Relaxed structures from a DFT study of Me-amd adsorbed on Al/Sc-terminated Al3Sc(111)

They can include metastable forms and reference structures, such as a clean host or a free molecule. Learned potentials proposed many of the starting structures, and made any amorphous part.

A slab (Al48C4H9N2Sc16), relaxed in rev-vdW-DF2 with the first 32 atoms held:
79
Lattice="11.5808 0 0 -5.7904 10.0292 0 0 0 25" pbc="T T F"
Sc 0 0 6
Al 2.895 0 6
Sc 5.79 0 6
Al 8.686 0 6
Al -1.448 2.507 6
Al 1.448 2.507 6
Al 4.343 2.507 6
Al 7.238 2.507 6
Sc -2.895 5.015 6
Al 0 5.015 6
Sc 2.895 5.015 6
Al 5.79 5.015 6
Al -4.343 7.522 6
Al -1.448 7.522 6
Al 1.448 7.522 6
Al 4.343 7.522 6
Al 1.448 0.836 8.364
Al 4.343 0.836 8.364
Al 7.238 0.836 8.364
Al 10.133 0.836 8.364
Sc 0 3.343 8.364
Al 2.895 3.343 8.364
Sc 5.79 3.343 8.364
Al 8.686 3.343 8.364
Al -1.448 5.85 8.364
Al 1.448 5.85 8.364
Al 4.343 5.85 8.364
Al 7.238 5.85 8.364
Sc -2.895 8.358 8.364
Al 0 8.358 8.364
Sc 2.895 8.358 8.364
Al 5.79 8.358 8.364
Sc 8.694 1.697 10.698
Al -1.416 4.168 10.749
Al 4.353 4.179 10.725
Al -2.92 6.683 10.72
Al 2.898 6.703 10.732
Sc 5.769 6.7 10.744
Al -4.348 9.172 10.729
Al 4.311 9.199 10.742
Al 0.017 1.711 10.764
Sc 2.899 1.66 10.762
Al 5.798 1.666 10.758
Al 7.174 4.147 10.765
Al 1.42 4.165 10.768
Sc 0.012 6.693 10.768
Al -1.506 9.165 10.843
Al 1.476 9.179 10.816
Sc 2.897 5.03 13.037
Sc 8.656 4.961 13.012
Sc -5.783 10.025 13.028
Al 8.773 0.055 13.126
Al 4.426 2.665 13.079
Al -1.555 7.381 13.123
Al 7.234 2.522 13.241
Al -0.014 4.959 13.226
Al -4.335 7.518 13.188
Al 4.259 7.552 13.24
Sc 0.002 10.018 13.18
Al -1.413 2.516 13.27
Al 1.445 2.494 13.271
Al 5.79 5.035 13.27
Al -2.974 9.995 13.348
Al 1.457 7.476 13.375
N 0.535 8.536 14.737
N -1.583 9.825 14.703
C -0.962 8.455 14.805
H 3.575 1.55 15.684
H 2.348 8.838 15.768
C 4.078 0.6 15.931
H -1.038 6.647 16.006
H -2.565 7.57 15.972
C -1.468 7.661 16.007
C 1.268 8.812 15.986
H 5.051 0.857 16.38
H 1.004 9.785 16.431
H 3.464 0.09 16.693
H 1.1 8.025 16.74
H -1.198 8.142 16.964

A slab (Al48C4H9N2Sc16), relaxed in rev-vdW-DF2 with the first 32 atoms held:
79
Lattice="11.5808 0 0 -5.7904 10.0292 0 0 0 25" pbc="T T F"
Sc 0 0 6
Al 2.895 0 6
Sc 5.79 0 6
Al 8.686 0 6
Al -1.448 2.507 6
Al 1.448 2.507 6
Al 4.343 2.507 6
Al 7.238 2.507 6
Sc -2.895 5.015 6
Al 0 5.015 6
Sc 2.895 5.015 6
Al 5.79 5.015 6
Al -4.343 7.522 6
Al -1.448 7.522 6
Al 1.448 7.522 6
Al 4.343 7.522 6
Al 1.448 0.836 8.364
Al 4.343 0.836 8.364
Al 7.238 0.836 8.364
Al 10.133 0.836 8.364
Sc 0 3.343 8.364
Al 2.895 3.343 8.364
Sc 5.79 3.343 8.364
Al 8.686 3.343 8.364
Al -1.448 5.85 8.364
Al 1.448 5.85 8.364
Al 4.343 5.85 8.364
Al 7.238 5.85 8.364
Sc -2.895 8.358 8.364
Al 0 8.358 8.364
Sc 2.895 8.358 8.364
Al 5.79 8.358 8.364
Sc 2.899 1.682 10.705
Sc 8.671 1.682 10.707
Al 1.399 4.158 10.738
Al 4.365 4.17 10.733
Sc -0.009 6.687 10.714
Al 2.871 6.708 10.733
Al -0.008 1.68 10.789
Al 5.788 1.712 10.768
Al -1.425 4.165 10.763
Al 7.2 4.173 10.764
Al -2.902 6.723 10.76
Sc 5.761 6.706 10.814
Al -4.339 9.203 10.789
Al -1.483 9.176 10.77
Al 1.47 9.18 10.765
Al 4.324 9.209 10.818
Sc 2.89 4.987 12.986
Al 1.444 2.573 13.131
Sc -2.89 5.011 13.058
Al -4.224 7.534 13.15
Sc 0.012 10.025 13.051
Al -1.44 2.557 13.19
Al 5.777 4.934 13.207
Al -0.001 4.99 13.241
Al 1.473 7.507 13.193
Al -2.835 10 13.17
Al 2.868 10.018 13.167
Sc 0.022 0.005 13.306
Al 4.357 2.507 13.251
Al 7.231 2.507 13.266
Al -1.432 7.521 13.266
Al 4.282 7.493 13.436
N 4.483 7.475 15.379
N 5.67 9.449 15.403
H 0.8 1.304 15.484
H 3.081 5.92 15.469
C 3.849 6.384 16.115
C 5.152 8.413 16.061
C 0.536 0.478 16.169
H 4.565 5.597 16.408
H 1.482 0.146 16.634
H -0.124 0.912 16.94
H 3.312 6.737 17.009
C 5.298 8.281 17.556
H 5.457 7.235 17.843
H 6.136 8.874 17.935
H 4.383 8.628 18.065

A slab (Al48C4H9N2Sc16), relaxed in rev-vdW-DF2 with the first 32 atoms held:
79
Lattice="11.5808 0 0 -5.7904 10.0292 0 0 0 25" pbc="T T F"
Sc 0 0 6
Al 2.895 0 6
Sc 5.79 0 6
Al 8.686 0 6
Al -1.448 2.507 6
Al 1.448 2.507 6
Al 4.343 2.507 6
Al 7.238 2.507 6
Sc -2.895 5.015 6
Al 0 5.015 6
Sc 2.895 5.015 6
Al 5.79 5.015 6
Al -4.343 7.522 6
Al -1.448 7.522 6
Al 1.448 7.522 6
Al 4.343 7.522 6
Al 1.448 0.836 8.364
Al 4.343 0.836 8.364
Al 7.238 0.836 8.364
Al 10.133 0.836 8.364
Sc 0 3.343 8.364
Al 2.895 3.343 8.364
Sc 5.79 3.343 8.364
Al 8.686 3.343 8.364
Al -1.448 5.85 8.364
Al 1.448 5.85 8.364
Al 4.343 5.85 8.364
Al 7.238 5.85 8.364
Sc -2.895 8.358 8.364
Al 0 8.358 8.364
Sc 2.895 8.358 8.364
Al 5.79 8.358 8.364
Sc 2.902 1.681 10.709
Sc 8.677 1.682 10.704
Al -1.41 4.162 10.734
Al 7.207 4.168 10.736
Al -2.878 6.705 10.733
Sc 0 6.686 10.708
Al 0.004 1.681 10.79
Al 5.786 1.712 10.767
Al 1.415 4.161 10.767
Al 4.37 4.176 10.759
Al 2.895 6.725 10.761
Sc 5.814 6.708 10.812
Al -4.337 9.212 10.807
Al -1.482 9.179 10.77
Al 1.472 9.177 10.763
Al 4.327 9.198 10.793
Sc 8.687 4.987 12.991
Sc -0.017 10.027 13.049
Al -1.442 2.58 13.126
Sc 2.886 5.009 13.051
Al 1.441 2.549 13.209
Al 5.783 4.935 13.204
Al -0.009 4.992 13.243
Al -1.461 7.503 13.192
Al 4.22 7.522 13.158
Al -2.886 10.017 13.168
Al 2.817 9.998 13.166
Sc 11.55 0.003 13.302
Al 4.349 2.517 13.26
Al 7.225 2.497 13.26
Al 1.432 7.529 13.254
Al -4.278 7.516 13.405
N 7.106 7.455 15.349
H -3.032 5.938 15.433
N 5.879 9.403 15.388
H 10.7 1.234 15.481
C 6.412 8.37 16.038
C 7.754 6.366 16.073
C 10.974 0.403 16.159
H 7.053 5.554 16.336
H 10.03 0.042 16.603
H 0.03 0.843 16.945
H -3.314 6.711 16.984
C 6.25 8.212 17.529
H 6.114 7.157 17.799
H 5.391 8.776 17.904
H -4.433 8.575 18.056

A slab (Al48C4H9N2Sc16), relaxed in rev-vdW-DF2 with the first 32 atoms held:
79
Lattice="11.5808 0 0 -5.7904 10.0292 0 0 0 25" pbc="T T F"
Sc 0 0 6
Al 2.895 0 6
Sc 5.79 0 6
Al 8.686 0 6
Al -1.448 2.507 6
Al 1.448 2.507 6
Al 4.343 2.507 6
Al 7.238 2.507 6
Sc -2.895 5.015 6
Al 0 5.015 6
Sc 2.895 5.015 6
Al 5.79 5.015 6
Al -4.343 7.522 6
Al -1.448 7.522 6
Al 1.448 7.522 6
Al 4.343 7.522 6
Al 1.448 0.836 8.364
Al 4.343 0.836 8.364
Al 7.238 0.836 8.364
Al 10.133 0.836 8.364
Sc 0 3.343 8.364
Al 2.895 3.343 8.364
Sc 5.79 3.343 8.364
Al 8.686 3.343 8.364
Al -1.448 5.85 8.364
Al 1.448 5.85 8.364
Al 4.343 5.85 8.364
Al 7.238 5.85 8.364
Sc -2.895 8.358 8.364
Al 0 8.358 8.364
Sc 2.895 8.358 8.364
Al 5.79 8.358 8.364
Sc 2.881 1.682 10.707
Sc 8.69 1.682 10.705
Al -1.426 4.17 10.733
Al 7.19 4.158 10.738
Al -2.919 6.708 10.733
Sc 5.782 6.687 10.713
Al -0.002 1.712 10.768
Al 5.782 1.68 10.79
Al 1.41 4.173 10.765
Al 4.365 4.164 10.763
Sc -0.029 6.706 10.814
Al 2.889 6.723 10.76
Al -4.32 9.18 10.765
Al -1.466 9.209 10.818
Al 1.452 9.203 10.789
Al 4.308 9.176 10.77
Sc 8.68 4.987 12.986
Al 7.235 2.573 13.132
Sc 2.901 5.011 13.058
Al 1.568 7.534 13.149
Sc -5.777 10.025 13.051
Al 4.352 2.556 13.192
Al -0.013 4.934 13.208
Al 5.79 4.99 13.24
Al -4.317 7.507 13.193
Al -2.921 10.017 13.168
Al 2.957 10 13.168
Sc 5.815 0.003 13.306
Al -1.433 2.507 13.251
Al 1.441 2.507 13.266
Al 4.36 7.52 13.266
Al -1.508 7.493 13.435
N -1.304 7.473 15.378
N -0.106 9.44 15.402
H 6.617 1.29 15.487
H -2.719 5.93 15.469
C -1.946 6.387 16.114
C -0.625 8.404 16.059
C 6.355 0.459 16.169
H -1.236 5.593 16.405
H 7.303 0.119 16.622
H 5.706 0.891 16.95
H -2.479 6.744 17.01
C -0.467 8.266 17.553
H -0.34 7.215 17.839
H 0.396 8.83 17.92
H -1.362 8.646 18.072

A slab (Al48C4H9N2Sc16), relaxed in rev-vdW-DF2 with the first 32 atoms held:
79
Lattice="11.5808 0 0 -5.7904 10.0292 0 0 0 25" pbc="T T F"
Sc 0 0 6
Al 2.895 0 6
Sc 5.79 0 6
Al 8.686 0 6
Al -1.448 2.507 6
Al 1.448 2.507 6
Al 4.343 2.507 6
Al 7.238 2.507 6
Sc -2.895 5.015 6
Al 0 5.015 6
Sc 2.895 5.015 6
Al 5.79 5.015 6
Al -4.343 7.522 6
Al -1.448 7.522 6
Al 1.448 7.522 6
Al 4.343 7.522 6
Al 1.448 0.836 8.364
Al 4.343 0.836 8.364
Al 7.238 0.836 8.364
Al 10.133 0.836 8.364
Sc 0 3.343 8.364
Al 2.895 3.343 8.364
Sc 5.79 3.343 8.364
Al 8.686 3.343 8.364
Al -1.448 5.85 8.364
Al 1.448 5.85 8.364
Al 4.343 5.85 8.364
Al 7.238 5.85 8.364
Sc -2.895 8.358 8.364
Al 0 8.358 8.364
Sc 2.895 8.358 8.364
Al 5.79 8.358 8.364
Sc 8.69 1.677 10.721
Al -1.436 4.161 10.748
Al 1.411 4.161 10.733
Al 4.361 4.183 10.707
Al -2.916 6.689 10.736
Al 2.905 6.706 10.711
Sc 5.795 6.692 10.742
Al -4.359 9.179 10.735
Al 5.801 1.647 10.772
Al -0.009 1.698 10.751
Sc 2.89 1.66 10.763
Al 7.181 4.138 10.778
Sc -0.013 6.689 10.765
Al 1.431 9.216 10.772
Al 4.278 9.167 10.78
Al -1.508 9.162 10.904
Al 4.449 2.649 13.011
Sc 2.899 5.018 12.997
Sc 8.67 4.988 13.026
Al 1.623 7.546 13.016
Sc 5.761 10.028 13.03
Al 1.378 2.517 13.165
Al -0.037 4.944 13.16
Al 7.238 2.504 13.303
Al 10.122 2.509 13.276
Al 5.797 5.02 13.286
Al -1.531 7.439 13.283
Al -4.312 7.541 13.253
Al 4.358 7.522 13.29
Al -3.004 9.999 13.277
Sc -0.05 9.998 13.264
Al 2.888 10.026 13.298
N 3.943 0.275 14.975
N -0.69 8.282 14.977
H 2.732 1.976 15.244
H 0.171 6.379 15.246
C -1.053 9.417 15.615
C 3.483 1.406 15.805
C 0.057 7.316 15.807
H 4.3 2.099 16.06
H 1.068 7.673 16.061
H 3 1.04 16.726
H -0.501 7.083 16.727
C -0.559 9.7 17.011
H 5.317 0.744 17.198
H 0.421 9.247 17.188
H -1.262 9.282 17.752
